Relaxed structures from a DFT study of interstitial H in amorphous InGaZnO4

They can include metastable forms and reference structures, such as a clean host or a free molecule. Learned potentials proposed many of the starting structures, and made any amorphous part.

A periodic cell (Ga24HIn24O96Zn24, charge +1), relaxed in HSE06:
169
Lattice="12.9342 0 0 0 12.9342 0 0 0 12.9342" pbc="T T T"
O 8.623 10.819 0.028
In 10.384 12.025 0.008
O 0.513 11.273 0.08
O 11.98 3.164 0.172
O 1.883 4.382 0.243
O 11.479 8.704 0.278
In 10.184 4.099 0.601
Zn 3.75 3.774 0.841
O 8.226 5.206 0.792
O 0.951 6.994 0.948
O 8.787 2.512 0.99
O 10.842 6.087 0.952
Zn 7.059 3.637 1.101
O 2.77 9.626 1.123
H 7.291 0.214 1.415
O 10.933 0.3 1.51
Zn 2.146 1.3 1.583
Zn 12.121 1.914 1.632
O 4.614 7.517 1.569
In 4.776 9.882 1.638
Ga 1.576 10.964 1.578
O 2.764 12.387 1.793
O 8.984 8.108 1.899
Ga 10.63 8.903 1.901
In 2.533 7.695 1.978
O 6.781 9.525 2.023
Zn 8.185 10.862 1.973
Ga 8.798 6.315 2.143
Zn 12.431 6.379 2.063
O 7.817 12.795 2.134
O 5.59 3.95 2.331
O 3.013 2.811 2.521
O 10.12 10.602 2.472
O 10.751 2.991 2.716
O 0.432 0.963 2.791
In 9.397 1.38 2.773
In 5.21 5.92 2.936
O 0.32 10.853 2.923
O 5.214 0.528 3.032
Zn 11.944 12.292 2.977
O 11.74 8.013 3.122
O 3.046 5.937 3.193
O 7.197 6.487 3.24
Zn 4.854 2.45 3.303
O 12.932 4.963 3.27
Ga 3.722 12.422 3.35
Zn 7.451 8.479 3.523
In 1.871 4.198 3.58
O 4.239 10.673 3.639
O 9.691 5.747 3.692
O 2.227 8.752 3.706
Ga 6.778 12.915 3.915
O 7.786 1.487 4.199
O 10.393 12.927 4.179
In 11.277 4.223 4.296
In 0.287 9.216 4.288
O 7.513 11.242 4.376
Ga 0.981 1.084 4.518
In 9.701 10.876 4.574
O 2.765 0.39 4.677
In 10.6 7.446 4.845
O 8.995 8.801 4.813
Zn 7.894 5.537 4.874
O 1.003 2.843 4.96
Zn 2.335 6.728 5.015
Ga 3.293 9.634 5.034
O 5.396 5.899 5.126
O 6.242 8.805 5.147
O 5.092 2.728 5.289
O 0.521 7.323 5.311
O 11.504 9.819 5.261
O 12.838 0.121 5.644
O 2.774 4.754 5.67
Ga 6.215 10.713 5.727
O 5.902 12.764 5.685
O 10.998 2.821 5.875
O 8.09 3.914 5.882
Ga 4.585 4.447 5.921
O 11.064 5.638 5.896
O 3.519 7.969 5.855
O 1.631 10.098 5.981
In 7.134 2.075 6.092
Ga 5.247 7.542 6.078
In 10.809 0.682 6.202
In 4.151 0.88 6.234
O 4.436 10.502 6.322
Zn 7.922 8.478 6.451
O 7.956 6.542 6.557
O 10.014 11.532 6.571
Zn 1.027 11.891 6.579
In 1.478 3.428 6.879
Ga 9.613 3.544 6.865
In 12.634 6.495 6.979
O 10.841 7.989 7.072
Ga 11.12 9.896 7.096
O 8.961 1.727 7.161
O 7.237 10.151 7.274
O 2.798 12.505 7.421
O 3.28 2.41 7.513
O 5.383 4.523 7.605
Zn 9.61 6.602 7.733
Ga 1.224 9.357 7.689
O 5.829 1.563 7.839
O 0.585 4.907 7.921
O 5.6 7.586 7.888
O 12.737 10.669 7.863
Zn 8.669 11.298 7.944
O 0.661 1.847 7.994
Ga 3.748 10.991 7.969
O 9.716 4.719 8.322
O 0.6 7.801 8.29
Ga 4.806 3.001 8.432
In 6.868 5.983 8.383
O 11.008 0.518 8.513
Zn 2.185 0.949 8.682
O 8.236 7.708 8.837
O 2.608 9.814 8.763
O 10.207 10.231 8.811
Zn 6.099 0.06 9.021
O 5.185 11.295 9.046
Zn 9.156 1.196 9.068
In 6.265 9.211 9.065
O 7.993 12.569 9.187
Ga 12.333 1.634 9.285
In 11.669 11.637 9.498
Zn 0.373 4.485 9.771
O 11.738 3.248 9.886
Ga 10.047 4.045 10.053
Zn 0.022 7.55 10.099
In 9.449 8.754 10.148
O 0.09 0.117 10.214
O 4.521 3.19 10.187
O 8.918 2.644 10.255
O 7.029 5.225 10.256
O 2.963 0.725 10.372
O 7.644 9.88 10.538
O 11.116 7.588 10.555
O 4.807 9.234 10.573
O 1.441 3.126 10.732
In 2.769 9.113 10.886
O 0.498 5.927 11.027
O 0.731 9.115 11.017
Ga 3.093 2.416 11.056
O 5.894 12.703 11.141
Ga 4.84 11.054 11.216
In 7.834 11.831 11.215
Zn 5.834 4.16 11.289
O 11.228 10.89 11.408
O 9.944 5.113 11.549
O 3.025 11.136 11.493
O 9.261 0.275 11.694
In 1.577 12.642 11.664
Zn 7.909 6.088 11.785
Zn 8.476 2.015 12.018
O 3.063 7.231 11.986
O 8.963 7.791 12.004
Zn 5.37 1.266 12.173
Ga 10.647 6.978 12.247
O 6.393 7.356 12.25
Ga 12.542 9.831 12.238
O 6.638 2.662 12.346
Ga 0.718 3.115 12.44
Ga 1.625 6.066 12.429
O 3.765 2.07 12.745
O 4.82 5.015 12.743
Ga 4.748 6.83 12.679
In 7.375 9.053 12.803
O 5.692 10.549 12.816
O 1.086 1.343 12.917

A periodic cell (Ga24HIn24O96Zn24, charge -1), relaxed in r2SCAN:
169
Lattice="12.9342 0 0 0 12.9342 0 0 0 12.9342" pbc="T T T"
O 1.143 1.336 0.024
O 8.412 10.816 0.017
O 0.533 11.274 0.108
O 12.053 3.215 0.205
In 7.52 8.882 0.16
O 1.958 4.366 0.283
O 11.549 8.623 0.252
In 10.181 11.88 0.279
In 10.214 4.1 0.613
O 8.245 5.239 0.803
O 8.824 2.549 0.945
Zn 3.825 3.766 0.893
O 10.865 6.088 0.978
O 0.972 6.969 0.954
Zn 7.104 3.637 1.083
O 2.737 9.599 1.175
Zn 6.923 11.491 1.167
O 10.978 0.37 1.493
O 4.643 7.491 1.585
Ga 1.595 10.981 1.605
Zn 2.163 1.315 1.651
Zn 12.141 1.944 1.65
In 4.729 9.927 1.711
O 9.012 8.153 1.827
H 5.354 11.858 1.791
O 2.781 12.409 1.833
Ga 10.689 8.923 1.865
In 2.561 7.652 2.003
Ga 8.854 6.349 2.141
Zn 12.457 6.371 2.077
O 6.742 9.557 2.089
O 7.878 12.866 2.11
O 10.448 10.689 2.314
O 5.661 3.93 2.359
O 3.092 2.791 2.566
In 9.378 1.359 2.697
O 10.738 3.022 2.71
O 0.441 0.995 2.803
In 5.266 5.922 2.947
Zn 11.921 12.234 2.91
O 0.432 10.915 3.017
O 11.774 8.01 3.094
O 3.088 5.896 3.217
O 7.252 6.542 3.247
O 0.042 4.958 3.28
Zn 4.933 2.486 3.39
Ga 3.711 12.36 3.408
Zn 7.423 8.578 3.537
In 1.912 4.168 3.617
O 5.158 0.557 3.654
O 9.753 5.812 3.696
Ga 6.944 12.914 3.703
O 2.231 8.615 3.79
O 4.123 10.616 3.8
O 10.393 12.928 4.155
O 7.785 1.525 4.251
In 11.296 4.242 4.292
In 0.302 9.231 4.295
In 9.626 10.923 4.409
Ga 0.926 1.051 4.548
O 7.424 11.347 4.567
O 2.667 0.299 4.725
O 9.004 8.854 4.729
Zn 7.95 5.593 4.873
In 10.661 7.497 4.874
O 1.062 2.809 5.002
Zn 2.281 6.747 5.011
O 5.436 5.918 5.133
O 6.224 8.828 5.183
Ga 3.269 9.589 5.154
O 11.475 9.816 5.203
O 0.433 7.293 5.317
O 5.1 2.79 5.362
O 12.805 0.1 5.697
O 2.765 4.778 5.715
O 11.101 2.833 5.871
O 8.172 3.985 5.891
Ga 6.174 10.78 5.871
Ga 4.585 4.506 5.963
O 11.034 5.614 5.952
O 3.485 7.907 5.957
O 1.603 10.079 6.018
In 4.123 0.885 6.144
In 7.183 2.144 6.133
Ga 5.245 7.552 6.109
In 10.783 0.669 6.194
Zn 7.927 8.519 6.369
O 5.896 12.721 6.37
O 8.035 6.61 6.541
O 4.433 10.394 6.484
O 9.988 11.51 6.506
Zn 1.051 11.916 6.63
Ga 9.726 3.614 6.843
In 1.53 3.411 6.927
In 12.625 6.48 7.038
Ga 11.125 9.963 7.047
O 9.072 1.776 7.137
O 10.863 8.026 7.067
O 7.268 10.108 7.324
O 2.789 12.496 7.455
O 3.377 2.367 7.558
O 5.344 4.629 7.648
Zn 9.644 6.647 7.782
Ga 1.204 9.394 7.754
O 5.639 7.543 7.905
O 12.727 10.699 7.878
Zn 8.714 11.262 7.943
O 0.723 1.827 8.04
O 6.189 1.874 8.021
O 0.604 4.89 7.97
Ga 3.772 11.03 8.093
O 0.652 7.79 8.319
O 9.763 4.74 8.35
In 6.936 5.95 8.378
Zn 6.207 12.905 8.403
O 11.027 0.497 8.549
Ga 4.892 3.054 8.481
Zn 2.267 0.95 8.729
O 2.559 9.892 8.849
O 10.244 10.231 8.8
O 8.284 7.607 8.941
Zn 9.163 1.246 9.034
In 6.326 9.141 9.08
O 8.016 12.614 9.085
O 5.209 11.424 9.154
Ga 12.366 1.596 9.309
In 11.641 11.631 9.6
Zn 0.404 4.46 9.819
O 11.78 3.225 9.901
Ga 10.085 4.029 10.067
Zn 0.075 7.547 10.129
O 4.476 3.326 10.205
In 9.499 8.771 10.182
O 0.132 0.086 10.254
O 8.971 2.623 10.297
O 7.087 5.158 10.257
O 3.027 0.719 10.422
O 7.742 9.923 10.38
O 11.156 7.535 10.511
O 4.798 9.22 10.482
O 1.491 3.109 10.763
In 2.785 9.126 10.936
O 0.728 9.152 11.02
Ga 3.167 2.414 11.101
O 0.536 5.918 11.061
In 7.894 11.848 11.082
Ga 4.931 11.017 11.241
Zn 5.874 4.145 11.315
O 11.128 10.84 11.5
O 5.983 12.58 11.501
O 10 5.11 11.558
O 3.104 11.121 11.59
O 9.336 0.212 11.741
Zn 7.965 6.066 11.744
In 1.638 12.629 11.705
Zn 8.499 1.925 12.036
O 3.107 7.228 12.013
O 9.033 7.762 12.016
Ga 10.721 6.951 12.235
O 6.467 7.316 12.242
Zn 5.441 1.204 12.324
O 6.669 2.659 12.342
Ga 12.531 9.858 12.255
Ga 0.782 3.101 12.473
Ga 1.683 6.042 12.455
Ga 4.811 6.837 12.697
O 3.832 2.072 12.798
O 4.874 5.013 12.788
O 5.72 10.235 12.778

A periodic cell (Ga24HIn24O96Zn24, charge -1), relaxed in HSE06:
169
Lattice="12.9342 0 0 0 12.9342 0 0 0 12.9342" pbc="T T T"
O 1.155 1.346 0.02
O 0.561 11.265 0.115
O 12.053 3.21 0.217
In 7.533 8.854 0.202
O 1.94 4.381 0.279
O 11.543 8.653 0.269
In 10.158 11.886 0.254
In 10.22 4.111 0.578
O 8.264 5.235 0.809
O 8.847 2.559 0.93
Zn 3.797 3.765 0.872
O 10.885 6.082 0.956
O 0.994 6.968 0.97
Zn 7.115 3.639 1.081
O 2.772 9.601 1.222
Zn 6.959 11.447 1.195
O 10.957 0.348 1.484
O 4.635 7.471 1.612
Ga 1.613 10.977 1.612
Zn 2.138 1.308 1.669
Zn 12.109 1.939 1.664
O 9.027 8.13 1.825
In 4.749 9.922 1.772
Ga 10.691 8.928 1.882
H 5.353 11.821 1.869
O 2.779 12.413 1.857
In 2.566 7.655 2.024
Zn 12.464 6.363 2.077
O 6.759 9.527 2.112
O 7.858 12.883 2.091
Ga 8.847 6.336 2.155
O 10.421 10.682 2.335
O 5.663 3.944 2.355
O 3.069 2.809 2.561
In 9.371 1.352 2.684
O 10.72 3.006 2.729
O 0.425 0.998 2.812
Zn 11.905 12.211 2.898
In 5.259 5.915 2.962
O 0.426 10.894 3.002
O 11.775 8.007 3.102
O 3.079 5.892 3.229
O 0.026 4.942 3.292
O 7.248 6.524 3.253
Zn 4.909 2.506 3.38
Ga 3.726 12.365 3.414
O 5.159 0.578 3.631
In 1.901 4.176 3.623
Zn 7.432 8.551 3.567
O 9.757 5.814 3.7
Ga 6.935 12.919 3.69
O 2.235 8.622 3.802
O 4.122 10.625 3.836
O 7.787 1.518 4.237
O 10.379 12.914 4.153
In 11.274 4.24 4.292
In 0.307 9.228 4.296
In 9.623 10.916 4.424
Ga 0.932 1.059 4.547
O 7.424 11.356 4.553
O 2.679 0.321 4.719
O 9.014 8.85 4.749
Zn 7.963 5.581 4.877
In 10.672 7.507 4.87
O 1.09 2.809 5.008
Zn 2.301 6.747 5.022
O 5.41 5.939 5.137
O 6.228 8.831 5.19
Ga 3.263 9.587 5.172
O 11.49 9.825 5.199
O 0.453 7.298 5.314
O 5.101 2.813 5.354
O 12.807 0.118 5.698
O 2.766 4.777 5.723
Ga 6.169 10.777 5.846
O 11.099 2.821 5.853
O 8.203 3.957 5.866
O 11.048 5.638 5.941
Ga 4.583 4.521 5.971
O 3.491 7.91 5.975
O 1.604 10.077 6.032
In 4.12 0.914 6.131
In 7.186 2.153 6.1
Ga 5.249 7.567 6.123
In 10.783 0.655 6.171
O 5.859 12.715 6.33
Zn 7.932 8.505 6.398
O 7.989 6.589 6.537
O 4.439 10.374 6.494
O 10.001 11.498 6.511
Zn 1.029 11.908 6.626
Ga 9.726 3.554 6.844
In 1.534 3.418 6.925
In 12.645 6.488 7.02
O 10.873 8.025 7.041
Ga 11.134 9.951 7.043
O 9.069 1.735 7.113
O 7.274 10.127 7.297
O 2.775 12.511 7.436
O 3.384 2.378 7.543
O 5.344 4.657 7.654
Zn 9.668 6.562 7.698
Ga 1.205 9.396 7.766
O 5.665 7.624 7.921
O 12.728 10.697 7.882
O 6.179 1.872 7.962
O 0.607 4.898 7.951
Zn 8.733 11.24 7.959
O 0.729 1.855 8.053
Ga 3.745 11.055 8.066
O 9.815 4.676 8.328
O 0.636 7.799 8.316
Zn 6.227 12.893 8.342
In 6.917 6.019 8.418
Ga 4.906 3.063 8.457
O 11.034 0.494 8.552
Zn 2.269 0.959 8.716
O 10.264 10.219 8.811
O 8.396 7.509 8.896
O 2.563 9.902 8.851
Zn 9.162 1.227 9.023
In 6.203 9.314 9.033
O 5.216 11.405 9.091
O 8.008 12.602 9.08
Ga 12.369 1.594 9.309
In 11.643 11.631 9.595
Zn 0.429 4.459 9.806
O 11.804 3.218 9.926
Ga 10.107 4.014 10.062
Zn 0.073 7.555 10.134
In 9.472 8.725 10.137
O 0.13 0.08 10.245
O 4.491 3.279 10.185
O 8.998 2.608 10.286
O 7.048 5.184 10.265
O 7.738 9.916 10.283
O 2.999 0.71 10.42
O 4.781 9.269 10.534
O 11.167 7.584 10.557
O 1.505 3.12 10.776
In 2.772 9.148 10.948
O 0.579 5.928 11.037
O 0.731 9.156 11.035
Ga 3.166 2.401 11.09
In 7.863 11.808 11.065
Zn 5.843 4.146 11.312
Ga 4.901 11.013 11.352
O 9.995 5.107 11.541
O 11.167 10.9 11.517
O 5.963 12.555 11.498
O 3.078 11.134 11.625
O 9.267 0.185 11.744
Zn 7.963 6.07 11.742
In 1.614 12.642 11.708
Zn 8.497 1.928 12.025
O 3.111 7.253 12.021
O 9.019 7.772 12.002
Zn 5.457 1.211 12.306
O 6.673 2.668 12.339
Ga 10.709 6.989 12.253
O 6.467 7.314 12.298
Ga 12.531 9.873 12.26
Ga 0.781 3.107 12.476
Ga 1.691 6.058 12.452
Ga 4.803 6.841 12.718
O 3.843 2.075 12.777
O 4.843 5.02 12.773
O 5.73 10.237 12.84
O 8.419 10.778 12.924

A periodic cell (Ga24HIn24O96Zn24, charge -1), relaxed in r2SCAN:
169
Lattice="12.9342 0 0 0 12.9342 0 0 0 12.9342" pbc="T T T"
O 1.034 1.354 0.051
O 0.351 11.294 0.115
O 12.052 3.268 0.198
In 7.664 8.663 0.242
O 2.003 4.314 0.304
O 11.559 8.61 0.28
In 10.217 11.771 0.253
O 5.413 11.823 0.393
In 10.192 4.122 0.608
O 8.879 2.507 0.914
Zn 3.858 3.68 0.889
O 10.934 6.073 0.93
O 8.273 5.146 0.971
O 1.029 6.907 0.981
Zn 7.122 3.568 1.138
O 2.513 9.522 1.057
Zn 7.197 11.418 1.277
O 10.975 0.325 1.451
In 4.596 10.084 1.531
Zn 2.203 1.298 1.582
Zn 12.136 1.92 1.585
O 4.69 7.295 1.647
Ga 1.46 10.968 1.576
O 2.703 12.343 1.808
O 8.996 8.075 1.862
Ga 10.692 8.866 1.878
O 6.656 9.605 1.921
In 2.625 7.592 2.023
Zn 12.476 6.346 2.063
O 10.352 10.637 2.234
O 7.878 12.876 2.159
Ga 8.772 6.279 2.276
O 5.677 3.901 2.422
O 3.052 2.793 2.568
In 9.387 1.35 2.675
O 10.763 2.998 2.717
O 0.446 0.991 2.783
Zn 11.935 12.295 2.916
O 0.349 10.896 3.021
O 5.184 0.538 3.06
In 5.258 5.843 3.057
O 11.761 7.97 3.114
O 0.015 4.982 3.325
O 3.066 5.896 3.324
Zn 4.885 2.436 3.368
O 7.211 6.585 3.354
Ga 3.686 12.441 3.358
Zn 7.318 8.653 3.484
In 1.876 4.171 3.61
O 4.157 10.662 3.551
O 2.249 8.682 3.725
Ga 6.873 0.034 3.772
O 9.711 5.775 3.792
O 10.389 12.906 4.12
O 7.79 1.59 4.186
In 11.281 4.219 4.316
In 0.298 9.211 4.298
In 9.617 10.908 4.355
O 7.444 11.268 4.398
Ga 0.956 1.082 4.517
O 2.748 0.421 4.679
O 8.966 8.84 4.654
In 10.626 7.49 4.89
O 0.996 2.839 5
Zn 7.887 5.597 4.982
Ga 3.277 9.636 5.014
Zn 2.309 6.742 5.083
O 6.165 8.851 5.131
O 5.416 5.933 5.241
O 11.441 9.778 5.178
O 5.04 2.799 5.333
O 0.486 7.33 5.355
O 12.8 0.123 5.636
O 5.934 12.899 5.708
O 2.725 4.798 5.763
Ga 6.189 10.859 5.753
O 10.995 2.791 5.859
O 8.028 3.978 6.008
Ga 4.534 4.495 6
O 11.059 5.631 5.976
O 3.487 8.004 5.954
O 1.605 10.116 5.958
In 7.101 2.055 6.082
Ga 5.231 7.609 6.148
In 10.761 0.637 6.153
In 4.133 0.944 6.248
O 4.375 10.631 6.193
Zn 7.897 8.562 6.289
O 9.971 11.506 6.461
O 8.009 6.677 6.619
Zn 0.983 11.909 6.59
In 1.447 3.446 6.927
Ga 9.611 3.494 6.858
Ga 11.108 9.944 7.017
O 8.954 1.69 7.124
In 12.622 6.526 7.063
O 10.806 8.017 7.074
O 7.242 10.15 7.201
O 2.715 12.619 7.377
O 3.269 2.462 7.59
O 5.283 4.635 7.693
Ga 1.271 9.412 7.736
Zn 9.688 6.485 7.763
O 12.719 10.695 7.843
O 5.854 1.691 7.869
Ga 3.683 11.109 7.87
Zn 8.657 11.287 7.875
O 0.642 1.844 8.023
O 0.56 4.916 8.01
O 5.684 7.708 7.96
O 9.809 4.579 8.341
O 0.645 7.843 8.321
In 6.869 5.99 8.4
O 10.987 0.496 8.493
Ga 4.801 3.073 8.513
Zn 2.193 1.011 8.736
O 10.208 10.224 8.731
O 5.251 11.449 8.678
O 2.646 9.947 8.754
Zn 6.122 0.186 9.021
Zn 9.156 1.222 9.033
In 6.051 9.488 9.045
O 8.026 12.601 9.082
Ga 12.3 1.596 9.29
O 8.532 7.101 9.253
In 11.596 11.609 9.537
Zn 0.447 4.418 9.847
O 11.802 3.197 9.999
Ga 10.088 3.963 10.089
In 9.565 8.72 10.097
O 0.016 0.089 10.246
O 6.955 5.007 10.2
Zn 0.264 7.566 10.171
O 7.761 9.841 10.158
O 4.554 3.129 10.276
O 2.941 0.62 10.403
O 8.969 2.549 10.351
O 11.32 7.638 10.57
O 1.577 3.067 10.784
O 4.844 9.716 10.763
In 7.883 11.712 11.024
O 5.977 12.761 11
O 0.622 5.89 11.068
Ga 3.225 2.261 11.175
Zn 8.053 6.208 11.231
O 0.915 9.118 11.162
Zn 5.973 3.904 11.392
O 11.105 10.745 11.416
O 9.954 5.126 11.511
Ga 4.767 11.439 11.493
In 2.93 9.198 11.668
In 1.448 12.675 11.726
O 9.272 0.076 11.781
O 2.986 11.299 11.868
O 9.114 7.754 11.968
Zn 8.469 1.805 12.082
O 3.224 7.116 12.109
Ga 10.79 6.937 12.217
O 6.508 7.3 12.163
Ga 12.519 9.793 12.205
O 6.611 2.406 12.514
Ga 0.776 3.123 12.455
Ga 1.743 5.986 12.483
Zn 5.486 0.867 12.839
O 4.985 4.865 12.807
Ga 4.936 6.685 12.787
O 8.365 10.641 12.839
O 3.8 1.895 12.896
H 4.782 9.219 12.906

A periodic cell (Ga24HIn24O96Zn24, charge -1), relaxed in HSE06:
169
Lattice="12.9342 0 0 0 12.9342 0 0 0 12.9342" pbc="T T T"
O 1.047 1.354 0.039
O 0.384 11.291 0.116
O 12.041 3.254 0.203
O 1.983 4.32 0.287
O 11.553 8.632 0.285
In 7.678 8.662 0.257
In 10.202 11.773 0.252
O 5.41 11.822 0.398
In 10.19 4.133 0.584
O 8.894 2.514 0.911
Zn 3.829 3.682 0.873
O 10.967 6.062 0.897
O 8.293 5.141 0.991
O 1.049 6.9 0.993
Zn 7.127 3.569 1.137
O 2.535 9.524 1.067
Zn 7.198 11.425 1.269
O 10.959 0.311 1.456
In 4.613 10.081 1.534
Zn 2.172 1.299 1.598
Zn 12.101 1.923 1.604
Ga 1.474 10.966 1.582
O 4.681 7.282 1.663
O 2.694 12.354 1.825
O 9.005 8.056 1.854
Ga 10.692 8.866 1.887
O 6.665 9.606 1.925
In 2.629 7.593 2.033
Zn 12.484 6.335 2.063
O 10.334 10.629 2.24
O 7.876 12.872 2.174
Ga 8.752 6.276 2.298
O 5.685 3.907 2.433
O 3.037 2.807 2.567
In 9.378 1.346 2.675
O 10.744 2.987 2.741
O 0.431 1 2.795
Zn 11.931 12.288 2.913
O 0.343 10.879 3.008
O 5.186 0.539 3.091
In 5.25 5.834 3.063
O 11.755 7.962 3.12
O 0.008 4.961 3.331
O 3.06 5.889 3.328
Zn 4.874 2.443 3.366
O 7.196 6.581 3.362
Ga 3.691 12.44 3.359
Zn 7.309 8.651 3.493
O 4.144 10.658 3.532
In 1.873 4.175 3.623
O 2.242 8.682 3.721
Ga 6.877 0.035 3.784
O 9.7 5.78 3.805
O 10.384 12.894 4.128
O 7.797 1.58 4.2
In 11.264 4.222 4.315
In 0.296 9.207 4.294
In 9.616 10.906 4.365
O 7.446 11.278 4.421
Ga 0.959 1.088 4.522
O 2.75 0.423 4.674
O 8.971 8.842 4.651
In 10.624 7.498 4.889
O 1.032 2.836 5.014
Zn 7.886 5.587 4.996
Ga 3.275 9.636 5.002
Zn 2.324 6.743 5.089
O 6.173 8.849 5.143
O 5.4 5.936 5.24
O 11.447 9.771 5.178
O 5.042 2.801 5.337
O 0.502 7.338 5.359
O 12.803 0.141 5.644
O 5.932 12.908 5.731
O 10.987 2.792 5.849
O 2.733 4.797 5.769
Ga 6.197 10.863 5.77
O 3.499 8.014 5.941
O 1.603 10.116 5.945
O 8.032 3.956 6.006
Ga 4.537 4.493 6.006
O 11.075 5.651 5.958
In 10.762 0.634 6.144
In 7.104 2.045 6.087
Ga 5.235 7.61 6.149
In 4.133 0.951 6.23
O 4.376 10.639 6.166
Zn 7.901 8.559 6.284
O 9.981 11.495 6.467
O 7.98 6.668 6.633
Zn 0.979 11.905 6.582
In 1.466 3.446 6.933
Ga 9.607 3.473 6.858
In 12.632 6.523 7.045
Ga 11.11 9.939 7.017
O 8.965 1.672 7.113
O 10.783 8.018 7.061
O 7.245 10.146 7.205
O 2.724 12.62 7.36
O 3.287 2.455 7.575
O 5.285 4.636 7.694
Zn 9.674 6.468 7.747
Ga 1.264 9.409 7.716
O 12.718 10.694 7.836
Ga 3.681 11.104 7.839
O 5.88 1.698 7.881
Zn 8.668 11.265 7.89
O 0.659 1.864 8.039
O 0.575 4.923 7.988
O 5.677 7.721 7.965
O 9.825 4.564 8.329
O 0.607 7.858 8.307
In 6.845 6.01 8.416
O 11.004 0.495 8.498
Ga 4.814 3.069 8.505
Zn 2.206 1 8.722
O 2.645 9.944 8.712
O 10.228 10.217 8.748
O 5.247 11.429 8.653
Zn 6.127 0.161 9.005
Zn 9.166 1.208 9.026
In 6.041 9.493 9.052
O 8.033 12.592 9.088
O 8.532 7.094 9.245
Ga 12.314 1.596 9.294
In 11.607 11.611 9.535
Zn 0.462 4.427 9.833
O 11.812 3.201 9.991
Ga 10.099 3.959 10.081
In 9.553 8.704 10.079
O 7.765 9.848 10.131
O 0.027 0.083 10.239
O 6.927 5.032 10.202
Zn 0.259 7.585 10.169
O 8.993 2.541 10.342
O 4.533 3.133 10.261
O 2.926 0.628 10.405
O 11.314 7.66 10.582
O 1.565 3.073 10.79
O 4.832 9.709 10.762
O 0.654 5.907 11.044
In 7.878 11.703 11.019
O 5.972 12.729 10.995
Ga 3.207 2.268 11.164
Zn 8.055 6.207 11.234
O 0.921 9.117 11.182
Zn 5.939 3.916 11.386
O 11.134 10.792 11.432
O 9.941 5.122 11.498
Ga 4.77 11.417 11.515
In 2.925 9.2 11.696
In 1.452 12.675 11.724
O 9.234 0.064 11.805
O 2.985 11.298 11.859
O 9.11 7.767 11.959
Zn 8.473 1.816 12.076
O 3.229 7.126 12.12
Ga 10.785 6.965 12.223
O 6.516 7.303 12.203
Ga 12.523 9.809 12.213
O 6.617 2.422 12.504
Ga 0.763 3.118 12.456
Ga 1.745 5.996 12.477
Zn 5.479 0.881 12.795
O 4.972 4.876 12.815
Ga 4.936 6.692 12.802
O 8.358 10.634 12.832
O 3.804 1.91 12.873
H 4.796 9.223 12.91
